Relaxed crystal structures

KLiO (Cmce), relaxed in r2SCAN+rVV10:
{"group": "Cmce", "cell": {"a": 8.469, "b": 6.334, "c": 6.371}, "sites": [["K", "8d", 0.1791, 0, 0], ["Li", "8f", 0, 0.1254, 0.3735], ["O", "8f", 0, 0.1699, 0.6666]]}

NaOH (P4/nmm), relaxed in r2SCAN+rVV10:
{"group": "P4/nmm", "origin": 1, "cell": {"a": 4.406, "c": 3.127}, "sites": [["Na", "2a", 0, 0, 0], ["O", "2c", 0, 0.5, 0.2431], ["H", "2c", 0, 0.5, 0.5513]]}

LuHO (F-43m), relaxed in r2SCAN+rVV10:
{"group": "F-43m", "cell": {"a": 5.127}, "sites": [["Lu", "4a", 0, 0, 0], ["O", "4c", 0.25, 0.25, 0.25], ["H", "4d", 0.75, 0.75, 0.75]]}

ScHO (F-43m), relaxed in r2SCAN+rVV10:
{"group": "F-43m", "cell": {"a": 4.883}, "sites": [["Sc", "4a", 0, 0, 0], ["O", "4c", 0.25, 0.25, 0.25], ["H", "4d", 0.75, 0.75, 0.75]]}

YHO (Pnma), relaxed in r2SCAN+rVV10:
{"group": "Pnma", "cell": {"a": 7.499, "b": 3.746, "c": 5.299}, "sites": [["Y", "4c", 0.1256, 0.25, 0.2773], ["O", "4c", 0.3567, 0.25, 0.0111], ["H", "4c", 0.3984, 0.25, 0.5121]]}

ScHO (P21/c), relaxed in r2SCAN:
{"group": "P2_1/c", "cell": {"a": 5.036, "b": 5.148, "c": 5.214, "beta": 100.39}, "sites": [["Sc", "4e", 0.3054, 0.0275, 0.2105], ["H", "4e", 0.0561, 0.3297, 0.3571], ["O", "4e", 0.4606, 0.7531, 0.4897]]}

AcHO (R-3m), relaxed in r2SCAN+rVV10:
{"group": "R-3m", "cell": {"a": 4.188, "c": 20.771}, "sites": [["Ac", "6c", 0, 0, 0.2427], ["O", "6c", 0, 0, 0.1215], ["H", "6c", 0, 0, 0.3708]]}

ScOBr (Cmcm), relaxed in r2SCAN+rVV10:
{"group": "Cmcm", "cell": {"a": 3.543, "b": 18.251, "c": 3.937}, "sites": [["Sc", "4c", 0, 0.6994, 0.25], ["O", "4c", 0, 0.2651, 0.25], ["Br", "4c", 0, 0.0912, 0.25]]}

YHO (P4/nmm), relaxed in r2SCAN:
{"group": "P4/nmm", "origin": 1, "cell": {"a": 7.52, "c": 5.304}, "sites": [["Y", "2a", 0, 0, 0], ["Y", "2c", 0, 0.5, 0.0528], ["Y", "4e", 0.25, 0.25, 0.5], ["O", "8i", 0, 0.2344, 0.2577], ["H", "8i", 0, 0.2717, 0.7556]]}

AcHO (P4/nmm), relaxed in r2SCAN:
{"group": "P4/nmm", "origin": 1, "cell": {"a": 4.259, "c": 6.01}, "sites": [["Ac", "2c", 0, 0.5, 0.2143], ["O", "2a", 0, 0, 0], ["H", "2b", 0, 0, 0.5]]}
